Relaxed structures: GaSb/In0.25Ga0.75As0.5625Sb0.4375 on GaSb(001)

Each layer is strained to the substrate's lattice, and an alloy is one quasirandom cell.

Bulk In0.25Ga0.75As0.5625Sb0.4375, strained in its (001) plane (9 As, 12 Ga, 4 In and 7 Sb atoms), relaxed in r2SCAN+rVV10:
32
Lattice="8.6394 0 0 0 8.6394 0 0 0 11.613" pbc="T T T"
In 4.448 0.109 0.708
Ga 4.37 4.253 0.759
In 8.502 8.625 0.833
Ga 8.607 4.328 0.868
As 2.184 4.366 2.121
As 6.469 4.289 2.204
Sb 2.197 8.563 2.316
As 6.43 0.024 2.419
Ga 6.396 6.415 3.58
Ga 6.477 2.216 3.666
Ga 2.261 6.314 3.664
In 2.137 2.292 3.769
As 4.368 6.338 5.002
As 8.488 2.184 5.146
As 4.45 2.276 5.072
Sb 8.605 6.446 5.085
Ga 4.45 4.318 6.445
In 4.424 8.617 6.419
Ga 8.515 0.1 6.541
Ga 8.499 4.218 6.545
Sb 2.184 4.287 7.876
As 6.445 4.307 7.912
Sb 2.102 0.044 7.999
As 6.528 0.026 8.026
Ga 6.49 6.43 9.239
Ga 6.404 2.233 9.349
Ga 2.142 6.441 9.394
Ga 2.272 2.217 9.508
As 4.379 2.281 10.835
Sb 4.37 6.402 10.805
Sb 8.582 6.373 10.836
Sb 8.616 2.262 10.865

A superlattice of the two layers (15 As, 41 Ga, 7 In and 33 Sb atoms), relaxed in r2SCAN:
96
Lattice="8.6394 0 0 0 8.6394 0 0 0 35.7508" pbc="T T T"
Ga 8.62 0.069 0.726
Ga 4.333 8.625 0.693
Ga 8.592 4.241 0.824
Ga 4.366 4.321 0.761
Sb 2.164 0.013 2.231
Sb 2.172 4.295 2.263
Sb 6.47 8.625 2.268
Sb 6.463 4.319 2.354
Ga 2.182 2.148 3.801
Ga 6.456 2.133 3.823
Ga 2.156 6.478 3.763
Ga 6.48 6.493 3.832
Sb 0.005 2.15 5.319
Sb 0.014 6.483 5.33
Sb 4.303 6.484 5.329
Sb 4.314 2.147 5.36
Ga 0.006 -0.001 6.858
Ga 0.004 4.315 6.854
Ga 4.316 4.323 6.867
Ga 4.313 8.629 6.873
Sb 2.157 4.318 8.401
Sb 6.483 4.321 8.394
Sb 2.157 8.636 8.391
Sb 6.483 8.634 8.384
Ga 2.16 2.147 9.919
Ga 6.482 2.15 9.92
Ga 2.159 6.488 9.924
Ga 6.483 6.485 9.926
Sb 4.317 2.143 11.447
Sb 0.005 2.143 11.45
Sb 0.004 6.496 11.453
Sb 4.319 6.493 11.455
Ga 0.014 4.32 12.943
Ga 0.002 0 13.017
Ga 4.321 0.003 13.016
Ga 4.309 4.313 12.95
Sb 6.485 4.311 14.433
Sb 2.157 4.321 14.488
Sb 6.482 0.008 14.557
Sb 2.162 8.638 14.563
Ga 6.495 2.222 16.035
Ga 6.478 6.419 16
Ga 2.149 2.193 16.061
Ga 2.168 6.447 16.068
Sb 8.61 6.388 17.545
Sb 4.333 2.275 17.551
Sb 8.63 2.255 17.595
Sb 4.357 6.384 17.559
In 4.44 0.018 19.153
Ga 4.345 4.324 19.215
Ga 8.626 4.347 19.211
In 8.521 8.619 19.196
As 2.161 4.393 20.545
As 6.49 4.31 20.59
Sb 2.18 8.549 20.739
As 6.46 0.014 20.81
Ga 6.422 6.418 21.995
Ga 6.485 2.222 22.057
Ga 2.24 6.318 22.106
In 2.138 2.296 22.166
As 4.375 6.343 23.407
As 4.455 2.28 23.469
Sb 8.603 6.45 23.531
As 8.491 2.189 23.553
In 4.424 8.623 24.834
Ga 4.451 4.32 24.855
Ga 8.514 0.112 24.963
Ga 8.496 4.215 24.967
Sb 2.184 4.288 26.298
As 6.442 4.305 26.331
Sb 2.1 0.049 26.425
As 6.528 0.032 26.445
Ga 6.492 6.431 27.657
Ga 6.402 2.236 27.772
Ga 2.138 6.442 27.823
Ga 2.269 2.222 27.937
Sb 4.376 6.403 29.224
As 4.382 2.284 29.254
Sb 8.607 2.27 29.301
Sb 8.574 6.369 29.271
In 4.456 0.114 30.738
Ga 4.373 4.252 30.79
Ga 8.592 4.329 30.937
In 8.484 8.627 30.875
As 2.205 4.367 32.153
As 6.434 4.286 32.286
Sb 2.197 8.566 32.323
As 6.419 0.026 32.474
Ga 2.295 6.325 33.673
Ga 6.36 6.426 33.656
Ga 6.454 2.201 33.757
In 2.163 2.284 33.786
Sb 0 6.424 35.058
As 4.333 6.424 35.111
As 4.417 2.192 35.192
As 8.526 2.2 35.17
